Relaxed crystal structures

Sc3HfAs4 (Pm-3m), relaxed in r2SCAN:
{"group": "Pm-3m", "cell": {"a": 5.445}, "sites": [["Hf", "1a", 0, 0, 0], ["Sc", "3c", 0, 0.5, 0.5], ["As", "1b", 0.5, 0.5, 0.5], ["As", "3d", 0.5, 0, 0]]}

Sc2HfTaOs4 (P4/mmm), relaxed in r2SCAN:
{"group": "P4/mmm", "cell": {"a": 4.522, "c": 6.407}, "sites": [["Hf", "1a", 0, 0, 0], ["Ta", "1d", 0.5, 0.5, 0.5], ["Sc", "1c", 0.5, 0.5, 0], ["Sc", "1b", 0, 0, 0.5], ["Os", "4i", 0, 0.5, 0.2561]]}

Sc4Hf2TaWOs8 (P4/mmm), relaxed in r2SCAN:
{"group": "P4/mmm", "cell": {"a": 6.377, "c": 6.395}, "sites": [["Hf", "2f", 0, 0.5, 0], ["Ta", "1b", 0, 0, 0.5], ["W", "1d", 0.5, 0.5, 0.5], ["Sc", "1a", 0, 0, 0], ["Sc", "1c", 0.5, 0.5, 0], ["Sc", "2e", 0, 0.5, 0.5], ["Os", "8r", 0.2521, 0.2521, 0.2578]]}

Sc2HfTaRu4 (P4/mmm), relaxed in PBEsol:
{"group": "P4/mmm", "cell": {"a": 4.475, "c": 6.338}, "sites": [["Hf", "1a", 0, 0, 0], ["Ta", "1d", 0.5, 0.5, 0.5], ["Sc", "1c", 0.5, 0.5, 0], ["Sc", "1b", 0, 0, 0.5], ["Ru", "4i", 0, 0.5, 0.256]]}

Sc3Hf2WOs6 (P-3m1), relaxed in r2SCAN:
{"group": "P-3m1", "cell": {"a": 4.519, "c": 11.091}, "sites": [["W", "1a", 0, 0, 0], ["Hf", "2d", "1/3", "2/3", 0.3329], ["Sc", "1b", 0, 0, 0.5], ["Sc", "2d", "1/3", "2/3", 0.833], ["Os", "2d", "1/3", "2/3", 0.075], ["Os", "2c", 0, 0, 0.2389], ["Os", "2d", "1/3", "2/3", 0.5851]]}

Sc3Hf3Os4Ir2 (P-3m1), relaxed in r2SCAN:
{"group": "P-3m1", "cell": {"a": 4.56, "c": 11.173}, "sites": [["Hf", "1a", 0, 0, 0], ["Hf", "2d", "1/3", "2/3", 0.3346], ["Sc", "1b", 0, 0, 0.5], ["Sc", "2d", "1/3", "2/3", 0.8343], ["Os", "2d", "1/3", "2/3", 0.0838], ["Ir", "2c", 0, 0, 0.2502], ["Os", "2d", "1/3", "2/3", 0.5837]]}

Sc3Hf3Os4Ir2 (P4/mmm), relaxed in r2SCAN:
{"group": "P4/mmm", "cell": {"a": 3.23, "c": 19.334}, "sites": [["Sc", "1a", 0, 0, 0], ["Ir", "2h", 0.5, 0.5, 0.0825], ["Sc", "2g", 0, 0, 0.1657], ["Os", "2h", 0.5, 0.5, 0.2502], ["Hf", "2g", 0, 0, 0.3305], ["Os", "2h", 0.5, 0.5, 0.4166], ["Hf", "1b", 0, 0, 0.5]]}

Sc3Hf3Os4Ir2 (Pmm2), relaxed in r2SCAN:
{"group": "Pmm2", "cell": {"a": 3.23, "b": 4.563, "c": 13.682}, "sites": [["Sc", "1a", 0, 0, 0], ["Ir", "1d", 0.5, 0.5, -0.0034], ["Sc", "1b", 0, 0.5, 0.1667], ["Ir", "1c", 0.5, 0, 0.1635], ["Sc", "1a", 0, 0, 0.3294], ["Os", "1d", 0.5, 0.5, 0.3319], ["Hf", "1b", 0, 0.5, 0.4934], ["Os", "1c", 0.5, 0, 0.4994], ["Hf", "1a", 0, 0, 0.6633], ["Os", "1d", 0.5, 0.5, 0.665], ["Hf", "1b", 0, 0.5, 0.832], ["Os", "1c", 0.5, 0, 0.8305]]}
